Relaxed structures from a DFT study of these cases:
- dicarbonyl(cyclopentadienyl)cobalt adsorbed on a full inhibitor layer of acetylacetone (enol) (bound by Hacac → C5H7O2* + ½ H2; 2.5 per nm²) on bare Ru(0001)
- the reaction CoCp(CO)2 → C7H4CoO2* + H* (by C-H scission; CoCp(CO)2 = dicarbonyl(cyclopentadienyl)cobalt) at a full inhibitor layer of acetylacetone (enol) (bound by Hacac → C5H7O2* + ½ H2; 2.5 per nm²) on bare Ru(0001)
- the reaction CoCp(CO)2 → Co(C5H5)(CO)* + CO* (CoCp(CO)2 = dicarbonyl(cyclopentadienyl)cobalt) at a full inhibitor layer of acetylacetone (enol) (bound by Hacac → C5H7O2* + ½ H2; 2.5 per nm²) on bare Ru(0001)
- the reaction [C5H7O2]* + CoCp(CO)2 → [C5H7O2]Co(C5H5)(CO)* + CO (CoCp(CO)2 = dicarbonyl(cyclopentadienyl)cobalt) at a full inhibitor layer of acetylacetone (enol) (bound by Hacac → C5H7O2* + ½ H2; 2.5 per nm²) on bare Ru(0001)
- dicarbonyl(cyclopentadienyl)cobalt adsorbed on a full inhibitor layer of acetylacetone (enol) (bound by Hacac → C5H7O2* + ½ H2; 2.5 per nm²), less one molecule per cell, on bare Ru(0001)
- the reaction CoCp(CO)2 → Co(C5H5)(CO)* + CO* (CoCp(CO)2 = dicarbonyl(cyclopentadienyl)cobalt) at a full inhibitor layer of acetylacetone (enol) (bound by Hacac → C5H7O2* + ½ H2; 2.5 per nm²), less one molecule per cell, on bare Ru(0001)

They can include metastable forms and reference structures, such as a clean host or a free molecule. Learned potentials proposed many of the starting structures, and made any amorphous part.

A slab (C27CoH33O10Ru100), relaxed in r2SCAN+rVV10 with the first 50 atoms held:
171
Lattice="13.485 0 0 -6.7425 11.6784 0 0 0 30" pbc="T T F"
Ru 0 1.557 6
Ru 2.697 1.557 6
Ru 5.394 1.557 6
Ru 8.091 1.557 6
Ru 10.788 1.557 6
Ru -1.349 3.893 6
Ru 1.348 3.893 6
Ru 4.045 3.893 6
Ru 6.742 3.893 6
Ru 9.439 3.893 6
Ru -2.697 6.229 6
Ru 0 6.229 6
Ru 2.697 6.229 6
Ru 5.394 6.229 6
Ru 8.091 6.229 6
Ru -4.046 8.564 6
Ru -1.349 8.564 6
Ru 1.348 8.564 6
Ru 4.045 8.564 6
Ru 6.742 8.564 6
Ru -5.394 10.9 6
Ru -2.697 10.9 6
Ru 0 10.9 6
Ru 2.697 10.9 6
Ru 5.394 10.9 6
Ru 1.348 0.779 8.126
Ru 4.045 0.779 8.126
Ru 6.742 0.779 8.126
Ru 9.439 0.779 8.126
Ru 12.136 0.779 8.126
Ru 0 3.114 8.126
Ru 2.697 3.114 8.126
Ru 5.394 3.114 8.126
Ru 8.091 3.114 8.126
Ru 10.788 3.114 8.126
Ru -1.349 5.45 8.126
Ru 1.348 5.45 8.126
Ru 4.045 5.45 8.126
Ru 6.742 5.45 8.126
Ru 9.439 5.45 8.126
Ru -2.697 7.786 8.126
Ru 0 7.786 8.126
Ru 2.697 7.786 8.126
Ru 5.394 7.786 8.126
Ru 8.091 7.786 8.126
Ru -4.046 10.121 8.126
Ru -1.349 10.121 8.126
Ru 1.348 10.121 8.126
Ru 4.045 10.121 8.126
Ru 6.742 10.121 8.126
Ru 5.393 1.56 10.244
Ru -1.343 3.894 10.248
Ru 1.355 3.896 10.241
Ru 4.041 3.894 10.24
Ru 2.71 6.223 10.245
Ru 5.396 6.227 10.238
Ru -1.352 8.567 10.248
Ru 1.352 8.572 10.246
Ru 0.012 10.913 10.238
Ru 2.715 10.905 10.224
Ru 2.689 1.547 10.253
Ru 0.001 1.551 10.255
Ru 8.103 1.553 10.26
Ru 10.787 1.552 10.254
Ru 6.749 3.897 10.257
Ru 9.439 3.898 10.256
Ru -2.708 6.228 10.25
Ru 0.01 6.221 10.256
Ru 8.091 6.241 10.259
Ru -4.052 8.554 10.257
Ru 4.043 8.557 10.274
Ru 6.743 8.567 10.283
Ru -5.403 10.902 10.26
Ru -2.704 10.906 10.253
Ru 5.384 10.903 10.256
Ru 1.335 0.793 12.337
Ru 4.03 0.823 12.316
Ru 6.704 0.781 12.288
Ru 12.144 0.771 12.286
Ru -0.009 3.109 12.272
Ru 2.697 3.119 12.263
Ru 5.4 3.115 12.257
Ru 8.09 3.111 12.321
Ru 10.84 3.105 12.277
Ru -1.33 5.431 12.27
Ru 6.746 5.427 12.278
Ru -2.654 7.773 12.295
Ru -0.014 7.791 12.252
Ru 2.672 7.811 12.306
Ru 5.374 7.772 12.329
Ru -4.03 10.117 12.287
Ru -1.346 10.126 12.258
Ru 1.312 10.102 12.311
Ru 4.065 10.131 12.289
Ru 6.683 10.143 12.311
Ru 9.474 5.423 12.353
Ru 1.305 5.46 12.362
Ru 8.063 7.816 12.423
Ru 9.5 0.805 12.462
Ru 4.096 5.375 12.45
O 6.792 0.638 14.379
C 4.8 5.816 14.442
C 2.31 6.252 14.449
O 2.561 7.565 14.417
O -2.785 7.704 14.411
C 8.187 8.998 14.443
O -4.132 9.773 14.448
C 0.823 10.064 14.442
C 1.071 11.466 14.429
O 1.49 0.968 14.473
C 3.873 0.986 14.493
C 9.403 1.734 14.461
O 8.299 2.629 14.51
C 3.449 5.358 14.527
C 9.765 5.519 14.525
C 0.974 5.772 14.526
C -3.88 6.935 14.463
O 5.045 7.218 14.536
H -3.382 9.074 14.539
H 6.694 10.607 14.454
C 9.145 0.334 14.561
H 7.503 2.002 14.586
H 11.057 3.158 14.621
H 6.855 5.08 14.591
H 4.108 7.605 14.602
C 8.32 7.59 14.577
H -2.777 11.575 14.561
H -0.197 9.791 14.725
H -2.723 5.219 14.842
H 0.221 6.514 14.78
H 3.266 4.366 14.926
H 1.585 9.422 14.869
C 2.595 1.405 14.997
H 4.712 1.459 14.998
H 0.808 4.789 14.952
H 8.969 4.941 14.985
H 7.495 7.047 15.015
H 3.168 11.372 14.987
C 10.606 2.302 15.143
H 5.61 3.96 15.123
C 5.883 5.018 15.107
C 7.038 9.736 15.051
H 11.38 1.54 15.224
H 6.199 9.069 15.226
H 0.393 1.797 15.268
O 0.146 2.445 16
H 7.381 10.181 15.992
C 2.496 2.312 16.099
H 10.329 2.649 16.147
H 6.035 5.37 16.136
H -1.468 7.295 16.147
H 3.404 2.612 16.603
C 1.298 2.792 16.557
H 1.08 8.033 16.624
C -1.043 7.578 17.099
C 0.281 7.979 17.349
H 0.63 4.636 17.369
O -3.537 10.876 17.428
O 7.227 0.286 17.455
C -2.523 10.348 17.566
C -0.12 10.994 17.592
C 1.158 3.736 17.694
Co -1.024 9.552 17.816
H 2.128 4.015 18.101
C -1.771 7.714 18.33
H 0.554 3.276 18.481
H -2.823 7.508 18.456
C 0.38 8.348 18.74
H 1.27 8.719 19.225
C -0.879 8.146 19.354
H -1.127 8.324 20.388

A slab (C27CoH33O10Ru100), relaxed in r2SCAN+rVV10 with the first 50 atoms held:
171
Lattice="13.485 0 0 -6.7425 11.6784 0 0 0 30" pbc="T T F"
Ru 0 1.557 6
Ru 2.697 1.557 6
Ru 5.394 1.557 6
Ru 8.091 1.557 6
Ru 10.788 1.557 6
Ru -1.349 3.893 6
Ru 1.348 3.893 6
Ru 4.045 3.893 6
Ru 6.742 3.893 6
Ru 9.439 3.893 6
Ru -2.697 6.229 6
Ru 0 6.229 6
Ru 2.697 6.229 6
Ru 5.394 6.229 6
Ru 8.091 6.229 6
Ru -4.046 8.564 6
Ru -1.349 8.564 6
Ru 1.348 8.564 6
Ru 4.045 8.564 6
Ru 6.742 8.564 6
Ru -5.394 10.9 6
Ru -2.697 10.9 6
Ru 0 10.9 6
Ru 2.697 10.9 6
Ru 5.394 10.9 6
Ru 1.348 0.779 8.126
Ru 4.045 0.779 8.126
Ru 6.742 0.779 8.126
Ru 9.439 0.779 8.126
Ru 12.136 0.779 8.126
Ru 0 3.114 8.126
Ru 2.697 3.114 8.126
Ru 5.394 3.114 8.126
Ru 8.091 3.114 8.126
Ru 10.788 3.114 8.126
Ru -1.349 5.45 8.126
Ru 1.348 5.45 8.126
Ru 4.045 5.45 8.126
Ru 6.742 5.45 8.126
Ru 9.439 5.45 8.126
Ru -2.697 7.786 8.126
Ru 0 7.786 8.126
Ru 2.697 7.786 8.126
Ru 5.394 7.786 8.126
Ru 8.091 7.786 8.126
Ru -4.046 10.121 8.126
Ru -1.349 10.121 8.126
Ru 1.348 10.121 8.126
Ru 4.045 10.121 8.126
Ru 6.742 10.121 8.126
Ru 0 1.554 10.25
Ru 2.682 1.558 10.238
Ru 5.399 1.56 10.241
Ru 1.356 3.896 10.243
Ru 2.709 6.219 10.246
Ru 5.398 6.226 10.239
Ru -1.348 8.567 10.249
Ru 1.351 8.573 10.246
Ru -2.699 10.892 10.243
Ru 0.012 10.911 10.238
Ru 2.714 10.905 10.227
Ru 8.101 1.551 10.26
Ru 10.786 1.551 10.254
Ru -1.342 3.892 10.253
Ru 4.032 3.897 10.252
Ru 6.749 3.896 10.255
Ru 9.442 3.898 10.256
Ru -2.707 6.228 10.251
Ru 0.011 6.218 10.26
Ru 8.093 6.24 10.26
Ru -4.051 8.553 10.257
Ru 4.043 8.557 10.268
Ru 6.745 8.563 10.277
Ru -5.402 10.901 10.257
Ru 5.382 10.902 10.251
Ru 1.31 0.775 12.323
Ru 4.037 0.792 12.279
Ru 6.703 0.778 12.29
Ru 12.142 0.77 12.281
Ru 2.725 3.045 12.336
Ru -0.008 3.105 12.274
Ru 5.413 3.123 12.25
Ru 8.089 3.114 12.313
Ru 10.846 3.103 12.281
Ru -1.327 5.432 12.272
Ru 6.751 5.429 12.279
Ru -2.65 7.782 12.3
Ru -0.007 7.783 12.255
Ru 2.676 7.811 12.298
Ru 5.377 7.774 12.32
Ru -4.025 10.118 12.287
Ru -1.349 10.131 12.257
Ru 1.31 10.104 12.316
Ru 4.066 10.133 12.285
Ru 6.681 10.137 12.301
Ru 4.096 5.388 12.446
Ru 9.481 5.428 12.352
Ru 1.311 5.46 12.363
Ru 8.069 7.819 12.422
Ru 9.492 0.807 12.467
H 3.978 0.898 14.14
C 3.531 1.97 14.177
O 6.757 0.646 14.398
O 1.437 0.903 14.447
C 4.835 5.874 14.436
O 2.589 7.605 14.401
O -2.763 7.743 14.419
C 8.194 9.012 14.439
O -4.135 9.802 14.446
H 6.651 10.578 14.436
C 1.049 11.485 14.446
C 9.371 1.77 14.452
O 8.265 2.662 14.478
C 3.49 5.414 14.53
C 9.8 5.55 14.518
C 1.012 5.803 14.539
C 2.343 6.294 14.451
C -3.848 6.967 14.468
O 5.065 7.278 14.506
H -3.377 9.11 14.543
C 0.837 10.075 14.457
C 9.12 0.371 14.574
H 7.471 2.046 14.584
H 11.011 3.208 14.574
H 6.896 5.139 14.561
C 8.344 7.607 14.575
H 4.119 7.655 14.579
H 4.262 2.552 14.741
H -0.177 9.76 14.707
H -2.686 5.259 14.836
H 0.256 6.54 14.807
C 2.269 1.819 14.862
H 3.315 4.425 14.924
H 1.609 9.449 14.894
H 0.874 4.822 14.983
H 9.008 4.972 14.987
H 7.528 7.058 15.021
C 7.026 9.725 15.041
H 3.149 11.421 15.005
C 10.564 2.366 15.126
C 5.935 5.101 15.101
H 5.674 4.046 15.179
H 6.207 9.036 15.219
H 11.341 1.618 15.253
H 0.297 1.001 15.512
H -1.876 11.078 15.47
C 1.928 2.558 16.036
H 7.346 10.18 15.986
H 10.265 2.756 16.107
H 6.114 5.493 16.111
O -0.092 1.385 16.361
H 2.627 3.279 16.434
C -2.052 10.921 16.523
C 0.77 2.328 16.729
H -4.217 11.332 16.759
O 7.013 2.479 17.179
C -3.272 11.064 17.203
H 0.007 10.457 17.274
C 6.152 1.775 17.484
C -1.039 10.604 17.496
H -0.599 3.557 17.77
C 0.368 3.076 17.944
Co 4.868 0.748 17.962
H 1.105 3.829 18.211
C -3.018 10.844 18.602
C 4.044 2.021 18.756
H 0.236 2.389 18.783
C -1.645 10.515 18.775
O 3.488 2.886 19.279
H -3.754 10.908 19.388
H -1.154 10.283 19.705

A slab (C20H28O8Ru100), relaxed in r2SCAN+rVV10 with the first 50 atoms held:
156
Lattice="13.485 0 0 -6.7425 11.6784 0 0 0 27.5" pbc="T T F"
Ru 0 1.557 6
Ru 2.697 1.557 6
Ru 5.394 1.557 6
Ru 8.091 1.557 6
Ru 10.788 1.557 6
Ru -1.349 3.893 6
Ru 1.348 3.893 6
Ru 4.045 3.893 6
Ru 6.742 3.893 6
Ru 9.439 3.893 6
Ru -2.697 6.229 6
Ru 0 6.229 6
Ru 2.697 6.229 6
Ru 5.394 6.229 6
Ru 8.091 6.229 6
Ru -4.046 8.564 6
Ru -1.349 8.564 6
Ru 1.348 8.564 6
Ru 4.045 8.564 6
Ru 6.742 8.564 6
Ru -5.394 10.9 6
Ru -2.697 10.9 6
Ru 0 10.9 6
Ru 2.697 10.9 6
Ru 5.394 10.9 6
Ru 1.348 0.779 8.126
Ru 4.045 0.779 8.126
Ru 6.742 0.779 8.126
Ru 9.439 0.779 8.126
Ru 12.136 0.779 8.126
Ru 0 3.114 8.126
Ru 2.697 3.114 8.126
Ru 5.394 3.114 8.126
Ru 8.091 3.114 8.126
Ru 10.788 3.114 8.126
Ru -1.349 5.45 8.126
Ru 1.348 5.45 8.126
Ru 4.045 5.45 8.126
Ru 6.742 5.45 8.126
Ru 9.439 5.45 8.126
Ru -2.697 7.786 8.126
Ru 0 7.786 8.126
Ru 2.697 7.786 8.126
Ru 5.394 7.786 8.126
Ru 8.091 7.786 8.126
Ru -4.046 10.121 8.126
Ru -1.349 10.121 8.126
Ru 1.348 10.121 8.126
Ru 4.045 10.121 8.126
Ru 6.742 10.121 8.126
Ru 0 1.553 10.25
Ru 2.682 1.557 10.237
Ru 5.398 1.561 10.239
Ru 1.357 3.895 10.245
Ru 2.709 6.219 10.247
Ru 5.397 6.226 10.239
Ru -1.349 8.566 10.25
Ru 1.351 8.573 10.246
Ru -2.7 10.889 10.243
Ru 0.013 10.911 10.237
Ru 2.713 10.904 10.225
Ru 10.785 1.55 10.254
Ru 8.103 1.552 10.261
Ru -1.343 3.891 10.253
Ru 4.032 3.899 10.252
Ru 6.75 3.897 10.257
Ru 9.441 3.897 10.257
Ru -2.707 6.227 10.25
Ru 0.011 6.216 10.259
Ru 8.093 6.24 10.261
Ru -4.051 8.554 10.257
Ru 4.043 8.558 10.269
Ru 6.746 8.564 10.278
Ru -5.401 10.9 10.259
Ru 5.381 10.902 10.252
Ru 5.413 3.123 12.249
Ru 1.311 0.778 12.323
Ru 4.035 0.793 12.275
Ru 6.701 0.782 12.284
Ru 12.14 0.77 12.283
Ru 2.727 3.046 12.333
Ru -0.009 3.105 12.274
Ru 8.091 3.113 12.32
Ru 10.844 3.102 12.28
Ru -1.328 5.43 12.272
Ru 6.751 5.43 12.28
Ru -2.65 7.778 12.298
Ru -0.007 7.779 12.253
Ru 2.675 7.814 12.299
Ru 5.378 7.778 12.321
Ru -4.025 10.118 12.29
Ru -1.346 10.131 12.257
Ru 1.301 10.103 12.316
Ru 4.065 10.134 12.286
Ru 6.681 10.138 12.303
Ru 9.48 5.426 12.351
Ru 1.31 5.46 12.363
Ru 8.072 7.819 12.42
Ru 9.488 0.808 12.471
Ru 4.096 5.391 12.451
H 4.004 0.863 14.145
C 3.554 1.934 14.178
O 6.727 0.664 14.393
O 1.429 0.927 14.443
C 4.834 5.883 14.437
O 2.583 7.614 14.404
O -2.748 7.727 14.415
C 0.731 10.075 14.442
H 6.669 10.577 14.432
C 0.995 11.476 14.444
C 9.354 1.728 14.462
O 8.258 2.634 14.502
C 3.488 5.421 14.532
C 9.795 5.542 14.518
C 1.012 5.805 14.54
C 2.341 6.303 14.454
C -3.839 6.961 14.466
O 5.063 7.287 14.51
C 8.224 9.022 14.456
H -3.349 9.111 14.543
O -4.102 9.804 14.461
C 9.079 0.33 14.569
H 7.455 2.013 14.567
H 10.999 3.151 14.608
H 6.895 5.155 14.565
C 8.359 7.615 14.576
H 4.12 7.666 14.582
H 4.289 2.524 14.728
H -0.306 9.818 14.68
H -2.695 5.237 14.836
H 0.252 6.538 14.807
C 2.298 1.795 14.875
H 3.311 4.433 14.928
H 1.463 9.413 14.894
H 0.879 4.823 14.985
H 8.996 4.971 14.983
H 7.537 7.072 15.019
H 3.093 11.36 14.996
C 10.554 2.298 15.144
C 5.935 5.114 15.105
C 7.059 9.742 15.053
H 11.328 1.542 15.238
H 5.674 4.058 15.181
H 6.246 9.052 15.255
H 0.287 1.06 15.512
H 7.39 10.225 15.979
C 1.998 2.516 16.072
H 10.274 2.659 16.142
H 6.111 5.512 16.113
O -0.086 1.456 16.362
H 2.729 3.201 16.476
C 0.83 2.33 16.759
H -0.476 3.59 17.846
C 0.468 3.06 17.999
H 1.237 3.775 18.28
H 0.308 2.354 18.818

A slab (C27CoH33O10Ru100), relaxed in r2SCAN+rVV10 with the first 50 atoms held:
171
Lattice="13.485 0 0 -6.7425 11.6784 0 0 0 30" pbc="T T F"
Ru 0 1.557 6
Ru 2.697 1.557 6
Ru 5.394 1.557 6
Ru 8.091 1.557 6
Ru 10.788 1.557 6
Ru -1.349 3.893 6
Ru 1.348 3.893 6
Ru 4.045 3.893 6
Ru 6.742 3.893 6
Ru 9.439 3.893 6
Ru -2.697 6.229 6
Ru 0 6.229 6
Ru 2.697 6.229 6
Ru 5.394 6.229 6
Ru 8.091 6.229 6
Ru -4.046 8.564 6
Ru -1.349 8.564 6
Ru 1.348 8.564 6
Ru 4.045 8.564 6
Ru 6.742 8.564 6
Ru -5.394 10.9 6
Ru -2.697 10.9 6
Ru 0 10.9 6
Ru 2.697 10.9 6
Ru 5.394 10.9 6
Ru 1.348 0.779 8.126
Ru 4.045 0.779 8.126
Ru 6.742 0.779 8.126
Ru 9.439 0.779 8.126
Ru 12.136 0.779 8.126
Ru 0 3.114 8.126
Ru 2.697 3.114 8.126
Ru 5.394 3.114 8.126
Ru 8.091 3.114 8.126
Ru 10.788 3.114 8.126
Ru -1.349 5.45 8.126
Ru 1.348 5.45 8.126
Ru 4.045 5.45 8.126
Ru 6.742 5.45 8.126
Ru 9.439 5.45 8.126
Ru -2.697 7.786 8.126
Ru 0 7.786 8.126
Ru 2.697 7.786 8.126
Ru 5.394 7.786 8.126
Ru 8.091 7.786 8.126
Ru -4.046 10.121 8.126
Ru -1.349 10.121 8.126
Ru 1.348 10.121 8.126
Ru 4.045 10.121 8.126
Ru 6.742 10.121 8.126
Ru 10.788 1.55 10.248
Ru -0.014 1.558 10.249
Ru 2.7 1.571 10.242
Ru 8.092 1.558 10.248
Ru -1.339 3.895 10.227
Ru 4.045 3.889 10.229
Ru -2.711 6.226 10.245
Ru 2.713 6.213 10.247
Ru 5.399 6.226 10.233
Ru -4.049 8.555 10.244
Ru 1.344 8.566 10.235
Ru -5.4 10.902 10.249
Ru -2.696 10.909 10.248
Ru 2.699 10.892 10.239
Ru 5.384 1.553 10.284
Ru 1.373 3.884 10.275
Ru 6.743 3.888 10.251
Ru 9.43 3.9 10.253
Ru 0.017 6.226 10.253
Ru 8.091 6.239 10.259
Ru -1.342 8.567 10.255
Ru 4.041 8.556 10.259
Ru 6.739 8.559 10.275
Ru -0.003 10.904 10.251
Ru 5.392 10.892 10.258
Ru 1.305 0.774 12.274
Ru 6.806 0.8 12.322
Ru 9.462 0.784 12.257
Ru 12.109 0.755 12.335
Ru -0.068 3.119 12.32
Ru 5.425 3.094 12.308
Ru 8.086 3.126 12.276
Ru 10.802 3.115 12.285
Ru 6.749 5.411 12.277
Ru -1.331 5.476 12.251
Ru -2.658 7.773 12.289
Ru -0.006 7.789 12.258
Ru 2.66 7.805 12.292
Ru 5.366 7.769 12.313
Ru -4.039 10.118 12.264
Ru -1.333 10.105 12.296
Ru 1.39 10.143 12.31
Ru 4.038 10.128 12.273
Ru 6.711 10.115 12.3
Ru 2.693 3.08 12.406
Ru 4.08 5.384 12.419
Ru 9.453 5.426 12.355
Ru 1.307 5.465 12.362
Ru 8.064 7.807 12.397
Ru 4.094 0.795 12.477
C 2.558 1.715 13.927
H 10.959 3.165 14.119
C -2.03 11.645 14.131
C -1.356 3.22 14.164
O 1.498 1.129 14.32
H 6.703 10.658 14.288
O 7.304 0.877 14.406
C 4.814 5.908 14.418
C 2.322 6.288 14.443
O 2.536 7.604 14.396
O -2.8 7.731 14.402
C 8.188 9.035 14.397
O -4.139 9.807 14.417
O 12.129 0.889 14.513
H 6.893 5.237 14.5
C 3.481 5.421 14.511
C 9.716 5.556 14.527
C 1.011 5.754 14.543
C -3.896 6.975 14.456
O 5.022 7.31 14.495
H -3.377 9.122 14.524
C 1.621 10.433 14.486
O -1.565 10.554 14.452
C 8.304 7.634 14.556
H 4.072 7.676 14.565
H 0.665 9.896 14.551
H -1.152 4.149 14.699
H 0.229 6.455 14.83
C 8.237 0.117 14.907
H 3.328 4.414 14.874
H -2.787 5.247 14.87
C 7.026 9.795 14.924
Co 4.108 1.478 14.965
C -1.062 2.056 14.97
H 7.623 2.262 14.997
H 0.93 4.759 14.969
H 8.905 5.008 14.995
C 5.934 5.142 15.041
H 7.476 7.108 15.004
H 2.42 9.886 14.977
H 5.692 4.082 15.051
H 6.181 9.148 15.135
O 8.141 2.855 15.639
H 7.346 10.31 15.835
H 12.205 0.026 15.909
C 9.077 0.704 15.909
H 6.117 5.495 16.066
C 8.978 2.025 16.255
C -0.565 2.201 16.303
H 9.787 0.078 16.431
H -0.252 3.183 16.633
H 5.842 0.014 16.666
C 3.657 0.502 16.731
C 5.066 0.762 16.708
C 2.995 1.754 16.733
H 1.929 1.9 16.678
C 5.258 2.161 16.693
H 6.208 2.668 16.679
C 3.98 2.778 16.702
H 3.79 3.839 16.728
H -3.553 11.208 16.7
O 5.686 11.651 16.882
H 10.335 3.5 16.959
C -0.586 1.178 17.202
C 9.739 2.672 17.352
H 10.393 1.965 17.855
H 9.034 3.096 18.073
C -0.133 1.287 18.611
H 0.702 0.602 18.782
H 0.188 2.299 18.848
H 12.55 0.988 19.291

A slab (C27CoH33O10Ru100, net moment 1.1 μB), relaxed in r2SCAN+rVV10 with the first 50 atoms held:
171
Lattice="13.485 0 0 -6.7425 11.6784 0 0 0 30" pbc="T T F"
Ru 0 1.557 6
Ru 2.697 1.557 6
Ru 5.394 1.557 6
Ru 8.091 1.557 6
Ru 10.788 1.557 6
Ru -1.349 3.893 6
Ru 1.348 3.893 6
Ru 4.045 3.893 6
Ru 6.742 3.893 6
Ru 9.439 3.893 6
Ru -2.697 6.229 6
Ru 0 6.229 6
Ru 2.697 6.229 6
Ru 5.394 6.229 6
Ru 8.091 6.229 6
Ru -4.046 8.564 6
Ru -1.349 8.564 6
Ru 1.348 8.564 6
Ru 4.045 8.564 6
Ru 6.742 8.564 6
Ru -5.394 10.9 6
Ru -2.697 10.9 6
Ru 0 10.9 6
Ru 2.697 10.9 6
Ru 5.394 10.9 6
Ru 1.348 0.779 8.126
Ru 4.045 0.779 8.126
Ru 6.742 0.779 8.126
Ru 9.439 0.779 8.126
Ru 12.136 0.779 8.126
Ru 0 3.114 8.126
Ru 2.697 3.114 8.126
Ru 5.394 3.114 8.126
Ru 8.091 3.114 8.126
Ru 10.788 3.114 8.126
Ru -1.349 5.45 8.126
Ru 1.348 5.45 8.126
Ru 4.045 5.45 8.126
Ru 6.742 5.45 8.126
Ru 9.439 5.45 8.126
Ru -2.697 7.786 8.126
Ru 0 7.786 8.126
Ru 2.697 7.786 8.126
Ru 5.394 7.786 8.126
Ru 8.091 7.786 8.126
Ru -4.046 10.121 8.126
Ru -1.349 10.121 8.126
Ru 1.348 10.121 8.126
Ru 4.045 10.121 8.126
Ru 6.742 10.121 8.126
Ru 2.707 1.569 10.249
Ru -1.34 3.893 10.227
Ru 4.047 3.891 10.231
Ru 9.429 3.902 10.249
Ru -2.711 6.229 10.245
Ru 2.713 6.216 10.246
Ru 5.397 6.228 10.236
Ru -4.047 8.556 10.248
Ru 1.339 8.554 10.23
Ru -5.395 10.903 10.247
Ru -0.011 10.914 10.246
Ru 2.705 10.899 10.214
Ru 10.784 1.548 10.25
Ru -0.008 1.555 10.251
Ru 5.383 1.553 10.278
Ru 8.102 1.557 10.252
Ru 1.373 3.889 10.267
Ru 6.746 3.886 10.251
Ru 0.016 6.228 10.253
Ru 8.092 6.241 10.258
Ru -1.344 8.566 10.252
Ru 4.042 8.558 10.268
Ru 6.743 8.56 10.273
Ru -2.695 10.914 10.256
Ru 5.39 10.894 10.264
Ru -1.334 5.465 12.249
Ru 9.441 0.742 12.326
Ru 1.312 0.78 12.276
Ru 6.803 0.83 12.331
Ru 12.129 0.767 12.336
Ru -0.067 3.121 12.313
Ru 5.429 3.109 12.288
Ru 8.088 3.126 12.272
Ru 10.805 3.121 12.273
Ru 6.746 5.408 12.276
Ru -2.656 7.771 12.29
Ru -0.002 7.798 12.258
Ru 2.66 7.798 12.288
Ru 5.372 7.775 12.311
Ru -4.037 10.119 12.272
Ru -1.318 10.108 12.294
Ru 1.357 10.115 12.269
Ru 4.039 10.127 12.288
Ru 6.716 10.12 12.291
Ru 2.7 3.106 12.383
Ru 4.072 5.391 12.433
Ru 9.453 5.425 12.355
Ru 1.308 5.471 12.363
Ru 8.068 7.817 12.404
Ru 4.079 0.783 12.546
C 2.591 1.742 13.895
C -1.356 3.248 14.141
H 10.962 3.156 14.109
C 2.337 11.03 14.089
H 1.5 10.244 14.171
C -1.949 11.586 14.156
O 1.488 1.227 14.298
H 6.776 10.683 14.326
O 7.358 0.971 14.406
H 6.899 5.265 14.427
C 4.816 5.941 14.412
O 2.545 7.632 14.401
O -2.791 7.701 14.402
C 8.209 9.031 14.403
O -4.113 9.798 14.428
O -1.431 10.511 14.446
O 12.212 0.922 14.529
C 3.49 5.445 14.54
C 9.692 5.536 14.531
C 1.018 5.781 14.543
C 2.331 6.315 14.458
C -3.896 6.958 14.457
O 5.026 7.342 14.49
H -3.356 9.108 14.531
C 8.313 7.63 14.56
H 4.074 7.707 14.566
H 3.228 10.625 14.589
C 8.59 0.588 14.668
H -1.176 4.189 14.665
H 0.234 6.481 14.825
H 3.349 4.45 14.946
H -2.824 5.203 14.886
C 7.054 9.794 14.94
Co 4.062 1.324 15.045
C -1.027 2.106 14.969
H 5.702 4.111 14.993
H 0.934 4.787 14.973
H 8.859 5.011 14.989
C 5.95 5.169 14.989
H 7.481 7.114 15.012
H 6.19 9.156 15.103
H 7.303 2.372 15.228
C 9.305 1.269 15.712
H 12.421 0.077 15.939
O 7.705 2.995 15.905
H 7.365 10.248 15.886
H 6.174 5.501 16.013
H 10.231 0.844 16.065
C -0.562 2.311 16.305
C 8.843 2.409 16.295
H -0.335 3.321 16.62
H 1.947 0.458 16.677
C 3.207 2.303 16.734
H 2.473 3.093 16.669
C 4.149 0.217 16.839
C 2.921 0.907 16.78
C 5.206 1.18 16.848
C 4.62 2.466 16.799
H 5.156 3.4 16.823
H -2.466 10.824 16.821
O 12.624 0.06 16.916
H 6.261 0.956 16.867
H 9.766 4.147 17.093
C -0.52 1.311 17.229
C 9.524 3.126 17.402
H 10.439 2.618 17.695
H 8.853 3.202 18.262
C -0.143 1.493 18.651
H 0.711 0.855 18.893
H 0.117 2.528 18.861
H 12.517 1.186 19.3
